Relaxed surfaces of TbErBr3 (Pbam)

Miller indices refer to the conventional cell with roughly a = 13.1 Å, b = 13.4 Å, c = 3.9 Å. A slab's termination, or an adsorbate's site, needn't be the most stable one. Unless it was free, the lattice is the bulk crystal's, which may come from another functional.

A (110) slab (24 Br, 8 Er and 8 Tb atoms), relaxed in r2SCAN+rVV10:
40
Lattice="3.898 0 0 0 18.6838 0 0 0 33.6204" pbc="T T F"
Br 0 8.201 7.666
Br 1.949 17.355 9.11
Er 1.949 8.679 9.614
Br 1.949 11.423 9.599
Br 1.949 2.347 9.952
Tb 0 0.251 10.632
Br 1.949 6.187 10.78
Br 0 14.188 10.969
Er 1.949 16.131 11.617
Tb 0 10.889 11.735
Tb 0 7.59 12.485
Er 1.949 2.347 12.733
Br 0 4.319 13.283
Br 1.949 12.296 13.46
Tb 0 18.185 13.906
Br 1.949 16.019 14.345
Br 1.949 7.058 14.642
Er 1.949 9.789 14.551
Br 1.949 1.26 15.237
Br 0 10.318 16.572
Br 0 17.436 17.048
Br 1.949 7.81 18.383
Br 1.949 2.012 18.978
Er 1.949 17.965 19.069
Br 1.949 11.735 19.276
Tb 0 9.569 19.715
Br 1.949 15.458 20.16
Br 0 4.752 20.338
Er 1.949 6.723 20.887
Tb 0 1.48 21.136
Tb 0 16.865 21.885
Er 1.949 11.623 22.003
Br 0 13.566 22.651
Br 1.949 2.883 22.841
Tb 0 8.819 22.989
Br 1.949 6.724 23.669
Er 1.949 0.391 24.006
Br 1.949 16.331 24.021
Br 1.949 10.399 24.51
Br 0 0.869 25.954

A (010) slab (12 Br, 4 Er and 4 Tb atoms), relaxed in r2SCAN+rVV10:
20
Lattice="3.898 0 0 0 13.1472 0 0 0 28.6823" pbc="T T F"
Br 1.949 6.659 7.707
Br 0 10.365 8.513
Er 1.949 8.693 9.622
Tb 0 5.691 9.679
Br 1.949 3.485 9.758
Br 1.949 9.688 12.179
Er 1.949 4.447 12.368
Tb 0 7.504 12.483
Br 0 2.662 13.408
Br 1.949 12.893 14.326
Br 1.949 6.32 14.356
Br 0 9.236 15.274
Tb 0 0.93 16.199
Er 1.949 11.021 16.314
Br 1.949 3.115 16.503
Br 1.949 10.059 18.924
Tb 0 12.265 19.003
Er 1.949 2.12 19.061
Br 0 3.791 20.17
Br 1.949 0.086 20.975

A (100) slab (12 Br, 4 Er and 4 Tb atoms), relaxed in r2SCAN+rVV10 with the first 8 atoms held:
20
Lattice="3.898 0 0 0 13.2753 0 0 0 29.7503" pbc="T T F"
Tb 0 1.443 12.512
Er 1.949 11.923 13.695
Br 0 4.251 14.264
Br 1.949 1.185 14.709
Br 1.949 7.823 15.042
Br 0 10.888 15.487
Er 1.949 5.285 16.056
Tb 0 8.08 17.238
Br 0 2.349 7.702
Br 1.949 11.946 8.543
Er 1.949 1.326 9.42
Tb 0 11.901 10.732
Br 1.949 3.302 11.324
Br 1.949 9.937 11.746
Br 1.949 3.299 18.005
Br 1.949 9.94 18.426
Tb 0 5.263 19.019
Er 1.949 7.964 20.33
Br 1.949 5.309 21.208
Br 0 8.987 22.048

A (201) slab (48 Br, 16 Er and 16 Tb atoms), relaxed in r2SCAN+rVV10:
80
Lattice="13.2753 0 0 0 15.2849 0 0 0 28.5595" pbc="T T F"
Br 3.303 0.883 7.457
Br 3.334 8.526 7.457
Br 4.078 4.485 7.699
Br 2.56 12.127 7.699
Br 7.576 6.282 8.499
Br 12.337 13.924 8.499
Tb 1.734 2.873 8.789
Er 4.941 6.871 8.83
Tb 4.904 10.515 8.789
Er 1.697 14.513 8.83
Br 1.286 5.768 9.432
Br 5.352 13.411 9.432
Tb 12.179 1.244 9.626
Tb 7.734 8.887 9.626
Er 12.109 4.754 9.948
Er 7.804 12.396 9.948
Br 10.83 7.216 10.429
Br 9.083 14.859 10.429
Br 10.088 3.092 10.663
Br 9.825 10.734 10.663
Br 3.458 2.825 11.133
Br 3.179 10.467 11.133
Br 4.292 6.247 11.43
Br 2.346 13.889 11.43
Er 1.456 1.232 12.099
Er 5.181 8.875 12.099
Tb 1.479 4.756 12.231
Tb 5.158 12.399 12.231
Br 12.18 0.292 12.419
Br 7.733 7.934 12.419
Br 5.456 0.027 12.703
Br 1.181 7.67 12.703
Tb 11.857 3.135 13.07
Er 11.905 6.784 13.105
Tb 8.056 10.778 13.07
Er 8.008 14.426 13.105
Br 9.082 1.657 13.846
Br 10.831 9.299 13.846
Br 9.934 5.151 14.033
Br 9.979 12.794 14.033
Br 3.342 4.79 14.527
Br 3.296 12.432 14.527
Br 2.444 0.642 14.714
Br 4.193 8.284 14.714
Er 1.37 3.157 15.454
Tb 1.419 6.805 15.489
Er 5.268 10.8 15.454
Tb 5.219 14.448 15.489
Br 12.094 2.271 15.856
Br 7.819 9.914 15.856
Br 5.542 2.007 16.141
Br 1.096 9.649 16.141
Tb 11.796 5.184 16.329
Tb 8.117 12.827 16.329
Er 8.094 1.066 16.461
Er 11.819 8.709 16.461
Br 8.984 3.694 17.129
Br 10.929 11.336 17.129
Br 9.817 7.116 17.426
Br 10.096 14.759 17.426
Br 3.187 6.849 17.896
Br 3.45 14.491 17.896
Br 2.445 2.724 18.13
Br 4.193 10.367 18.13
Er 1.166 5.187 18.611
Er 5.471 12.829 18.611
Tb 5.541 1.054 18.933
Tb 1.097 8.697 18.933
Br 11.99 4.173 19.127
Br 7.923 11.815 19.127
Er 8.334 3.07 19.729
Er 11.578 10.712 19.729
Tb 11.541 7.068 19.77
Tb 8.372 14.71 19.77
Br 5.699 3.659 20.06
Br 0.939 11.301 20.06
Br 9.198 5.456 20.86
Br 10.715 13.099 20.86
Br 9.941 1.415 21.102
Br 9.972 9.058 21.102

A (021) slab (48 Br, 16 Er and 16 Tb atoms), relaxed in r2SCAN+rVV10:
80
Lattice="13.1472 0 0 0 15.3952 0 0 0 30.0251" pbc="T T F"
Br 3.533 5.712 7.494
Br 3.04 13.409 7.494
Br 3.854 2.035 7.831
Br 2.72 9.732 7.831
Er 2.404 0.058 9.101
Er 4.17 7.756 9.101
Tb 5.359 4.328 9.219
Tb 1.215 12.026 9.219
Br 0.128 1.523 9.303
Br 6.445 9.22 9.303
Br 6.686 1.774 9.974
Br 13.034 9.471 9.974
Tb 7.253 6.799 10.546
Tb 12.468 14.497 10.546
Er 8.446 3.526 11.008
Er 11.275 11.223 11.008
Br 3.295 3.616 11.175
Br 3.279 11.314 11.175
Br 3.974 0.019 11.35
Br 2.6 7.717 11.35
Br 10.379 1.641 11.813
Br 9.342 9.339 11.813
Br 9.575 5.746 12.087
Br 10.146 13.444 12.087
Er 4.383 5.791 12.428
Er 2.191 13.489 12.428
Tb 5.59 2.48 12.682
Tb 0.984 10.177 12.682
Br 6.289 7.596 13.206
Br 0.284 15.294 13.206
Br 12.884 7.554 13.354
Br 6.837 15.252 13.354
Tb 7.45 5.022 14.054
Tb 12.271 12.719 14.054
Er 8.719 1.612 14.23
Er 11.002 9.31 14.23
Br 3.426 1.705 14.54
Br 3.147 9.403 14.54
Br 2.619 5.785 14.678
Br 3.955 13.482 14.678
Br 9.193 7.439 15.348
Br 10.528 15.136 15.348
Br 9.721 3.82 15.485
Br 10 11.518 15.485
Er 4.428 3.913 15.795
Er 2.145 11.611 15.795
Tb 5.698 0.504 15.971
Tb 0.876 8.201 15.971
Br 6.31 5.669 16.671
Br 0.263 13.367 16.671
Br 12.863 5.627 16.819
Br 6.858 13.324 16.819
Tb 7.558 3.046 17.343
Tb 12.163 10.743 17.343
Er 10.956 7.432 17.597
Er 8.765 15.129 17.597
Br 3.001 7.477 17.938
Br 3.572 15.174 17.938
Br 2.768 3.884 18.212
Br 3.805 11.582 18.212
Br 9.174 5.507 18.676
Br 10.547 13.204 18.676
Br 9.852 1.909 18.85
Br 9.869 9.607 18.85
Er 4.701 2 19.017
Er 1.873 9.697 19.017
Tb 0.68 6.424 19.479
Tb 5.894 14.121 19.479
Br 6.461 3.752 20.051
Br 0.113 11.449 20.051
Br 13.019 4.003 20.722
Br 6.702 11.7 20.722
Tb 7.788 1.197 20.806
Tb 11.933 8.895 20.806
Er 10.743 5.467 20.924
Er 8.978 13.165 20.924
Br 9.294 3.491 22.194
Br 10.427 11.188 22.194
Br 10.107 7.511 22.531
Br 9.614 15.209 22.531

A (121) slab (48 Br, 16 Er and 16 Tb atoms), relaxed in r2SCAN+rVV10 with the first 34 atoms held:
80
Lattice="13.7129 0 0 2.2161 15.2348 0 0 0 29.2929" pbc="T T F"
Tb 14.598 10.182 12.046
Er 2.574 13.369 12.082
Er 7.768 2.478 12.383
Br 12.941 7.779 12.462
Br 12.269 0.122 12.588
Er 3.729 5.423 12.667
Er 11.139 9.766 12.968
Tb 12.828 12.954 13.004
Tb 4.309 1.905 13.217
Br 8.867 8.198 13.645
Br 8.932 0.41 13.948
Br 8.74 4.548 13.879
Br 10.167 12.119 13.962
Br 5.53 6.886 14.104
Br 7.074 14.416 14.203
Br 2.437 9.183 14.345
Br 1.649 1.52 14.427
Br 1.457 5.657 14.359
Br 3.738 13.104 14.662
Tb 6.08 4.162 15.09
Tb 13.49 8.348 15.303
Er 15.178 11.536 15.339
Er 6.66 0.644 15.64
Br 11.833 5.946 15.719
Br 13.377 13.523 15.845
Er 2.621 3.589 15.923
Er 10.031 7.933 16.224
Tb 11.719 11.12 16.261
Tb 3.201 0.072 16.473
Br 7.759 6.365 16.901
Br 7.632 2.714 17.136
Br 9.059 10.285 17.218
Br 10.04 13.811 17.204
Br 4.422 5.052 17.36
Br 3.909 13.238 7.149
Br 7.056 2.97 7.563
Br 3.835 5.266 7.87
Br 3.75 9.44 7.941
Br 3.625 1.526 8.124
Br 13.154 1.431 8.337
Tb 2.13 11.822 8.832
Er 3.85 15.218 8.96
Br 14.05 9.545 9.178
Er 8.609 4.288 9.274
Er 4.729 7.231 9.468
Tb 5.326 3.766 9.834
Er 12.328 11.531 9.831
Tb 13.946 14.699 9.776
Br 9.811 6.362 10.444
Br 10.018 10.16 10.369
Br 9.971 2.151 10.479
Br 11.293 13.92 10.661
Br 6.593 8.673 10.764
Br 5.951 1.05 10.934
Br 2.529 7.491 11.147
Br 2.7 3.333 11.208
Br 3.579 11.003 11.192
Br 4.917 14.834 11.445
Tb 7.153 6.016 11.737
Br 6.125 12.517 17.362
Br 2.528 15.175 17.6
Br 1.358 7.424 17.663
Br 14.068 4.021 17.846
Br 2.584 11.365 18.128
Tb 5.015 2.313 18.41
Tb 12.382 6.602 18.517
Er 13.974 9.763 18.487
Er 7.821 13.955 18.962
Er 1.615 1.821 19.058
Br 12.291 11.774 19.142
Tb 4.281 13.608 19.276
Er 8.836 6.09 19.387
Tb 10.528 9.472 19.532
Br 11.032 4.692 20.12
Br 6.797 4.493 20.159
Br 8.926 11.846 20.477
Br 6.25 0.791 20.644
Br 3.369 2.992 20.8
Br 8.741 8.056 21.218
Tb 3.467 0.07 21.444

A (121) slab (48 Br, 16 Er and 16 Tb atoms), relaxed in r2SCAN+rVV10 with the first 34 atoms held:
80
Lattice="13.7129 0 0 2.2161 15.2348 0 0 0 29.2929" pbc="T T F"
Tb 14.598 10.182 12.046
Er 2.574 13.369 12.082
Er 7.768 2.478 12.383
Br 12.941 7.779 12.462
Br 12.269 0.122 12.588
Er 3.729 5.423 12.667
Er 11.139 9.766 12.968
Tb 12.828 12.954 13.004
Tb 4.309 1.905 13.217
Br 8.867 8.198 13.645
Br 8.932 0.41 13.948
Br 8.74 4.548 13.879
Br 10.167 12.119 13.962
Br 5.53 6.886 14.104
Br 7.074 14.416 14.203
Br 2.437 9.183 14.345
Br 1.649 1.52 14.427
Br 1.457 5.657 14.359
Br 3.738 13.104 14.662
Tb 6.08 4.162 15.09
Tb 13.49 8.348 15.303
Er 15.178 11.536 15.339
Er 6.66 0.644 15.64
Br 11.833 5.946 15.719
Br 13.377 13.523 15.845
Er 2.621 3.589 15.923
Er 10.031 7.933 16.224
Tb 11.719 11.12 16.261
Tb 3.201 0.072 16.473
Br 7.759 6.365 16.901
Br 7.632 2.714 17.136
Br 9.059 10.285 17.218
Br 10.04 13.811 17.204
Br 4.422 5.052 17.36
Br 3.913 13.235 7.149
Br 7.054 2.971 7.563
Br 3.836 5.264 7.871
Br 3.753 9.434 7.938
Br 3.623 1.526 8.133
Br 13.153 1.422 8.319
Tb 2.136 11.819 8.831
Er 3.846 15.21 8.964
Br 14.051 9.544 9.178
Er 8.612 4.282 9.274
Er 4.725 7.232 9.467
Tb 5.324 3.763 9.833
Er 12.333 11.534 9.83
Tb 13.955 14.698 9.776
Br 9.808 6.361 10.441
Br 10.023 10.16 10.368
Br 9.975 2.154 10.484
Br 11.297 13.921 10.66
Br 6.595 8.669 10.76
Br 5.952 1.049 10.935
Br 2.527 7.488 11.147
Br 2.7 3.333 11.21
Br 3.578 10.998 11.193
Br 4.92 14.831 11.449
Tb 7.152 6.014 11.735
Br 6.114 12.519 17.365
Br 2.537 15.164 17.597
Br 1.347 7.418 17.664
Br 14.068 4.016 17.845
Br 2.581 11.361 18.135
Tb 5.019 2.317 18.412
Tb 12.36 6.611 18.528
Er 13.969 9.758 18.491
Er 7.82 13.951 18.961
Er 1.611 1.819 19.056
Br 12.288 11.771 19.144
Tb 4.275 13.599 19.289
Er 8.838 6.09 19.385
Tb 10.524 9.461 19.537
Br 11.019 4.661 20.1
Br 6.795 4.486 20.157
Br 8.926 11.854 20.478
Br 6.254 0.79 20.641
Br 3.364 2.994 20.797
Br 8.658 8.086 21.179
Tb 3.476 0.076 21.441

A (211) slab (48 Br, 16 Er and 16 Tb atoms), relaxed in r2SCAN+rVV10 with the first 39 atoms held:
80
Lattice="13.8358 0 0 -2.1964 15.1263 0 0 0 29.4008" pbc="T T F"
Br 5.858 6.866 11.958
Tb 5.557 9.736 12.561
Br -1.004 13.92 12.638
Br 1.55 3.041 12.679
Br 0.426 10.6 12.673
Er 4.921 13.282 12.666
Br 8.855 15.024 13.004
Er 13.486 1.132 13.124
Br 1.882 6.617 13.094
Tb 13.024 4.703 13.273
Tb 10.255 2.695 13.48
Er 9.792 6.266 13.629
Br 7.561 0.782 13.658
Br 12.227 7.501 13.749
Br 7.893 4.357 14.073
Br 8.251 8.604 14.115
Er 2.325 9.243 14.087
Br 6.821 11.924 14.08
Tb 1.69 12.789 14.192
Br 3.585 0.532 14.794
Br 4.76 8.715 15.209
Tb 4.458 11.585 15.811
Er 6.019 0.005 15.916
Br 0.094 0.643 15.888
Br 0.452 4.891 15.93
Br -0.672 12.45 15.923
Br 9.953 1.747 16.254
Br 0.784 8.466 16.345
Er 12.388 2.982 16.374
Tb 11.925 6.552 16.523
Tb 9.157 4.545 16.73
Br 6.463 2.631 16.909
Er 8.694 8.116 16.879
Br 11.129 9.35 16.999
Br 6.795 6.207 17.324
Er 1.227 11.093 17.337
Br 5.722 13.774 17.33
Br 7.153 10.454 17.365
Tb 0.592 14.638 17.442
Tb 4.411 8.934 7.786
Br 3.663 11.778 8.158
Br 2.442 1.203 8.997
Br 10.079 13.557 9.034
Br 1.766 8.787 9.13
Br 0.131 12.196 9.344
Br 2.747 4.876 9.591
Tb 6.782 8.095 9.586
Er 5.986 11.509 9.574
Tb 0.398 2.936 10.013
Er -1.354 14.411 9.982
Tb 11.491 0.91 10.229
Br 6.524 14.145 10.304
Er 10.95 4.394 10.497
Br -0.548 5.732 10.488
Br 9.308 6.721 10.649
Br 9.025 2.514 10.768
Er 3.418 7.315 10.771
Br 8.058 10.33 10.884
Tb 2.736 10.951 10.879
Br 2.504 13.823 11.536
Br 2.544 2.351 18.107
Br 3.66 10.553 18.46
Er 4.974 1.801 19.105
Br 12.756 2.552 19.173
Br -0.669 6.762 19.227
Tb 3.404 13.465 19.159
Br -1.749 14.273 19.252
Br 8.908 3.504 19.481
Er 11.268 4.823 19.485
Tb 10.758 8.335 19.735
Br -0.414 10.357 19.653
Tb 7.924 6.198 19.958
Er 7.434 9.988 20.035
Br 5.573 4.321 20.333
Er 0.294 12.974 20.346
Br 6.776 0.499 20.629
Br 6.081 12.181 20.685
Br 9.785 10.477 21.282
Br 6.22 7.988 21.352
Br 2.474 12.531 21.809

A (111) slab (36 Br, 12 Er and 12 Tb atoms), relaxed in r2SCAN+rVV10 with the first 26 atoms held:
60
Lattice="13.7129 0 0 1.108 13.7913 0 0 0 27.4322" pbc="T T F"
Br 8.867 9.769 11.458
Er 7.768 3.912 11.582
Br 2.437 10.891 11.905
Br 5.53 8.602 12.213
Br 12.269 1.671 12.338
Er 1.466 13.412 12.315
Tb 4.309 3.553 12.528
Br 8.74 6.277 12.547
Br 1.457 7.468 12.751
Tb 13.49 10.306 13.033
Tb 11.719 13.226 13.31
Br 8.932 2.272 13.591
Br 1.649 3.464 13.795
Tb 6.08 6.188 13.815
Br 11.833 8.069 14.005
Er 10.031 10.12 14.027
Br 4.858 1.139 14.129
Br 9.059 12.64 14.437
Er 2.621 5.828 14.76
Br 2.629 13.763 14.885
Br 7.759 8.756 15.055
Er 6.66 2.9 15.18
Br 1.329 9.879 15.503
Br 4.422 7.589 15.811
Br 11.161 0.658 15.935
Er 14.07 12.399 15.913
Br 2.697 12.298 7.483
Br 3.591 2.274 7.718
Br 13.08 2.06 7.89
Er 1.525 0.8 8.888
Tb 5.25 4.506 9.123
Br 2.598 8.713 9.123
Tb 0.942 11.28 9.472
Tb 11.602 0.551 9.782
Br 9.874 3.038 9.865
Tb 7.009 7.005 10.211
Br 2.6 4.556 10.294
Br 12.928 9.056 10.372
Br 5.973 2.117 10.548
Er 11.215 11.139 10.566
Br 10.082 13.57 10.862
Er 3.63 6.975 11.085
Br 2.706 0.928 11.35
Br 7.671 5.253 16.12
Tb 3.224 2.563 16.165
Br 14.143 6.541 16.523
Tb 12.344 9.325 16.649
Tb 10.626 12.149 16.91
Br 7.837 1.259 17.273
Tb 5.075 5.275 17.53
Er 8.875 9.09 17.532
Br 0.606 2.443 17.598
Br 3.737 0.188 17.878
Br 10.858 7.335 18.067
Er 1.781 4.779 18.187
Br 8.341 11.553 18.527
Er 5.512 2.062 18.552
Br 6.809 7.712 18.67
Br 3.296 6.508 19.526
Br 6.451 4.162 19.885

A (101) slab (36 Br, 12 Er and 12 Tb atoms), relaxed in r2SCAN+rVV10 with the first 24 atoms held:
60
Lattice="13.2753 0 0 0 13.7129 0 0 0 27.2874" pbc="T T F"
Br 4.251 4.781 11.427
Er 7.99 11.092 11.589
Tb 1.443 3.101 11.925
Br 9.97 9.291 12.123
Br 3.305 8.855 12.252
Tb 11.833 1.331 12.45
Er 5.285 7.053 12.786
Br 9.025 13.364 12.948
Br 7.823 6.081 13.075
Br 1.185 5.762 13.169
Br 2.387 12.191 13.296
Er 11.923 4.79 13.458
Tb 5.195 10.512 13.794
Br 9.943 2.988 13.992
Br 3.332 2.552 14.121
Tb 8.08 8.741 14.319
Er 1.353 0.751 14.655
Br 10.888 7.062 14.817
Br 12.09 13.492 14.943
Br 5.453 13.172 15.038
Br 4.251 5.889 15.164
Er 7.99 12.2 15.326
Tb 1.443 4.21 15.662
Br 9.97 10.399 15.86
Br 4.037 3.876 7.516
Br 4.036 7.996 7.924
Tb 1.132 1.967 8.257
Br 7.742 5.689 8.568
Tb 11.698 0.248 9.025
Er 5.098 5.819 9.06
Br 9.343 12.178 9.232
Br 1.079 4.673 9.425
Br 2.705 11.22 9.399
Er 11.846 3.705 9.894
Tb 5.101 9.501 10.105
Br 3.253 1.516 10.227
Br 9.782 2.005 10.298
Tb 8.021 7.666 10.632
Br 10.791 6.075 10.924
Er 1.458 13.261 10.859
Br 5.502 12.137 11.328
Br 12.228 12.315 11.333
Br 3.358 9.999 16.048
Tb 11.804 2.468 16.251
Er 5.327 8.179 16.428
Br 9.028 0.739 16.701
Br 7.77 7.046 16.727
Br 1.167 6.826 16.962
Er 11.925 5.87 17.114
Br 2.389 13.372 17.099
Tb 5.486 11.478 17.562
Br 10 4.094 17.768
Br 3.269 3.686 17.963
Er 1.253 1.953 18.132
Tb 8.262 9.622 18.083
Br 10.705 7.849 18.664
Br 12.119 1.002 18.819
Er 8.055 12.969 18.812
Br 5.531 13.605 19.54
Br 9.824 11.276 19.876

A (101) slab (36 Br, 12 Er and 12 Tb atoms), relaxed in r2SCAN+rVV10 with the first 24 atoms held:
60
Lattice="13.2753 0 0 0 13.7129 0 0 0 27.2874" pbc="T T F"
Br 4.251 4.781 11.427
Er 7.99 11.092 11.589
Tb 1.443 3.101 11.925
Br 9.97 9.291 12.123
Br 3.305 8.855 12.252
Tb 11.833 1.331 12.45
Er 5.285 7.053 12.786
Br 9.025 13.364 12.948
Br 7.823 6.081 13.075
Br 1.185 5.762 13.169
Br 2.387 12.191 13.296
Er 11.923 4.79 13.458
Tb 5.195 10.512 13.794
Br 9.943 2.988 13.992
Br 3.332 2.552 14.121
Tb 8.08 8.741 14.319
Er 1.353 0.751 14.655
Br 10.888 7.062 14.817
Br 12.09 13.492 14.943
Br 5.453 13.172 15.038
Br 4.251 5.889 15.164
Er 7.99 12.2 15.326
Tb 1.443 4.21 15.662
Br 9.97 10.399 15.86
Br 3.998 3.873 7.538
Br 3.937 7.975 7.968
Tb 1.173 2.006 8.27
Br 7.751 5.667 8.573
Tb 11.721 0.258 9.006
Er 5.106 5.833 9.069
Br 9.353 12.182 9.238
Br 1.074 4.699 9.445
Br 2.702 11.23 9.395
Er 11.848 3.709 9.893
Tb 5.096 9.497 10.091
Br 3.27 1.517 10.249
Br 9.795 1.996 10.296
Tb 8 7.669 10.62
Br 10.794 6.068 10.941
Er 1.464 13.266 10.852
Br 5.499 12.131 11.332
Br 12.231 12.327 11.325
Br 3.353 10.004 16.052
Tb 11.806 2.472 16.248
Er 5.319 8.176 16.426
Br 9.02 0.749 16.701
Br 7.763 7.047 16.732
Br 1.166 6.826 16.97
Er 11.924 5.871 17.111
Br 2.399 13.373 17.106
Tb 5.461 11.489 17.555
Br 10 4.095 17.772
Br 3.267 3.685 17.969
Er 1.25 1.952 18.133
Tb 8.256 9.623 18.07
Br 10.693 7.854 18.661
Br 12.114 0.999 18.818
Er 8.064 12.984 18.813
Br 5.54 13.609 19.539
Br 9.805 11.269 19.883

A (011) slab (36 Br, 12 Er and 12 Tb atoms), relaxed in r2SCAN+rVV10:
60
Lattice="13.1472 0 0 0 13.8358 0 0 0 26.6079" pbc="T T F"
Br 6.625 2.774 7.563
Br 10.625 11.998 7.795
Br 3.328 4.859 8.055
Tb 0.34 12.006 8.207
Er 8.251 4.607 8.584
Br 9.436 6.993 8.976
Br 3.583 1.291 9.217
Er 4.445 6.981 9.209
Br 12.741 9.302 9.249
Br 6.165 8.997 9.475
Tb 11.712 0.296 9.569
Br 10.111 2.877 9.754
Br 2.63 11.243 9.795
Tb 5.29 3.795 10.012
Er 10.572 10.665 10.297
Er 1.911 13.714 10.841
Tb 7.239 6.639 10.999
Br 2.498 7.623 11.044
Br 9.377 13.016 10.953
Br 6.457 1.5 11.424
Br 0.001 1.666 11.598
Tb 0.565 10.429 11.797
Br 3.087 3.654 11.947
Br 8.848 9.258 11.888
Er 8.295 3.388 12.086
Er 4.21 6.005 12.721
Tb 11.766 13.07 12.778
Br 9.36 5.771 12.864
Br 3.568 0.171 13.125
Br 12.659 7.987 13.133
Br 10.142 1.805 13.483
Br 6.085 7.824 13.475
Br 2.786 10.041 13.744
Tb 5.193 2.742 13.83
Er 10.784 9.806 13.887
Er 1.722 12.423 14.522
Br 2.275 6.554 14.719
Br 9.661 12.157 14.661
Tb 7.138 5.382 14.811
Br 6.574 0.31 15.01
Br 13.03 0.476 15.184
Br 9.072 8.189 15.564
Tb 0.666 9.173 15.609
Br 2.803 2.795 15.655
Er 8.485 2.098 15.767
Er 3.998 5.147 16.311
Tb 11.863 12.017 16.595
Br 9.203 4.569 16.813
Br 3.538 12.935 16.854
Tb 5.138 1.68 17.039
Br 12.738 6.815 17.133
Br 10.157 0.685 17.391
Br 6.167 6.51 17.359
Er 11.019 8.83 17.398
Br 2.863 8.819 17.632
Er 1.678 11.205 18.024
Tb 6.914 3.806 18.401
Br 9.902 10.952 18.553
Br 4.051 3.813 18.813
Br 0.051 13.038 19.045

A (101) slab (36 Br, 12 Er and 12 Tb atoms), relaxed in r2SCAN+rVV10:
60
Lattice="13.2753 0 0 0 13.7129 0 0 0 26.4969" pbc="T T F"
Br 5.702 10.86 7.45
Br 4.063 3.863 7.662
Er 8.04 9.804 8.138
Br 9.922 7.91 8.228
Br 3.401 7.785 8.534
Tb 1.766 2.317 8.598
Tb 12.398 0.369 8.887
Br 9.498 11.966 9.124
Er 5.274 5.995 9.231
Br 7.744 4.894 9.341
Br 2.69 11.225 9.64
Br 1.21 4.872 9.736
Er 12.072 3.678 10.046
Tb 5.238 9.443 10.023
Br 10.234 1.703 10.285
Br 3.647 1.593 10.635
Tb 8.101 7.524 10.564
Er 1.807 13.343 11.08
Br 10.913 5.879 11.221
Br 12.514 12.383 11.243
Br 5.737 12.108 11.369
Br 4.282 4.879 11.588
Er 8.22 11.028 11.605
Br 10.119 9.159 12.109
Tb 1.606 3.155 12.184
Br 3.459 9.011 12.395
Tb 12.102 1.25 12.624
Er 5.36 7.136 12.858
Br 9.432 13.213 12.944
Br 7.841 6.033 13.117
Br 1.203 5.81 13.38
Er 11.997 4.706 13.638
Br 2.794 12.342 13.553
Tb 5.464 10.592 13.873
Br 10.096 2.832 14.102
Tb 8.243 8.688 14.313
Br 3.482 2.683 14.388
Er 1.583 0.815 14.892
Br 10.92 6.963 14.909
Br 12.374 13.448 15.128
Br 4.275 5.964 15.275
Br 5.876 13.172 15.254
Er 8.444 12.212 15.417
Tb 1.464 4.318 15.933
Br 10.285 10.25 15.862
Br 3.596 10.14 16.212
Tb 11.876 2.4 16.474
Er 5.434 8.164 16.451
Br 7.847 6.971 16.761
Br 9.328 0.618 16.857
Br 1.106 6.948 17.156
Er 11.911 5.848 17.266
Br 2.86 13.59 17.373
Tb 5.76 11.474 17.61
Tb 8.404 9.526 17.899
Br 10.039 4.058 17.962
Br 3.284 3.933 18.269
Er 1.402 2.039 18.359
Br 10.701 7.979 18.835
Br 12.339 0.983 19.047

A (011) slab (36 Br, 12 Er and 12 Tb atoms), relaxed in r2SCAN+rVV10 with the first 24 atoms held:
60
Lattice="13.1472 0 0 0 13.8358 0 0 0 28.1317" pbc="T T F"
Br 9.249 9.349 11.955
Er 8.68 3.424 12.247
Tb 0.924 10.255 12.221
Br 3.453 3.585 12.294
Br 9.694 5.858 12.962
Er 4.467 6.019 13.009
Tb 12.224 13.024 13.034
Br 3.898 0.094 13.3
Br 6.346 7.919 13.567
Br 12.92 7.893 13.559
Br 10.472 1.882 13.825
Tb 5.65 2.788 14.091
Er 11.041 9.792 14.117
Br 3.12 9.953 14.164
Br 10.027 12.227 14.832
Tb 7.497 5.557 14.904
Er 2.106 12.388 14.879
Br 2.675 6.463 15.17
Br 6.801 0.426 15.429
Br 0.227 0.452 15.437
Br 9.249 8.251 15.695
Er 8.68 2.325 15.987
Br 3.453 2.486 16.034
Tb 0.924 9.157 15.961
Br 2.801 8.941 7.718
Br 4.21 4.932 8.082
Tb 0.855 11.436 8.659
Br 6.755 8.387 9.084
Er 4.298 7.291 9.346
Tb 12.101 0.236 9.495
Br 3.91 1.364 9.512
Br 12.886 8.967 9.771
Br 10.357 2.642 9.955
Tb 5.568 3.83 10.358
Er 11.079 10.849 10.506
Br 3.136 11.142 10.482
Er 2.196 13.649 11.081
Tb 7.435 6.608 11.209
Br 9.903 13.189 11.169
Br 2.576 7.52 11.443
Br 6.795 1.533 11.676
Br 0.222 1.584 11.711
Br 9.711 4.76 16.679
Er 4.535 4.939 16.665
Tb 12.189 11.897 16.853
Br 3.808 12.878 17.151
Br 6.312 6.904 17.271
Br 12.908 6.859 17.336
Br 10.552 0.896 17.606
Er 11.015 8.716 17.781
Tb 5.791 1.909 17.855
Br 3.04 8.807 18.052
Er 1.951 11.227 18.375
Br 10.044 11.114 18.616
Tb 7.615 4.681 18.677
Br 0.242 13.039 19.325
Er 8.588 1.456 19.441
Br 9.32 7.176 19.401
Br 6.394 13.802 19.919
Br 9.354 3.658 20.746

A (120) slab (24 Br, 8 Er and 8 Tb atoms), relaxed in r2SCAN+rVV10 with the first 24 atoms held:
40
Lattice="3.898 0 0 0 29.4556 0 0 0 31.0279" pbc="T T F"
Br 1.949 15.056 11.926
Br 1.949 0.625 12.076
Tb 0 10.262 12.449
Tb 0 2.702 12.836
Br 0 21.068 13.615
Er 1.949 13.007 13.734
Br 0 7.432 14.167
Er 1.949 5.367 14.282
Br 1.949 24.771 14.426
Br 1.949 10.437 14.655
Er 1.949 0.387 14.798
Br 0 27.777 14.914
Er 1.949 22.202 15.346
Br 0 14.141 15.465
Tb 0 3.051 16.244
Tb 0 24.947 16.631
Br 1.949 5.128 17.004
Br 1.949 20.153 17.154
Br 1.949 1.172 17.413
Br 1.949 16.318 17.593
Br 1.949 26.792 17.851
Br 1.949 12.362 18.002
Tb 0 21.998 18.375
Tb 0 14.439 18.762
Br 0 9.535 7.62
Br 1.949 13.199 8.6
Er 1.949 10.513 9.37
Tb 0 13.156 10.791
Br 1.949 8.444 11.186
Br 1.949 4.497 11.605
Er 1.949 24.769 19.713
Br 0 19.15 20.133
Er 1.949 17.104 20.219
Br 1.949 22.173 20.576
Er 1.949 12.068 20.735
Br 0 10.068 20.941
Br 0 25.84 21.411
Tb 0 14.765 22.064
Br 1.949 16.763 22.988
Br 1.949 12.996 23.37
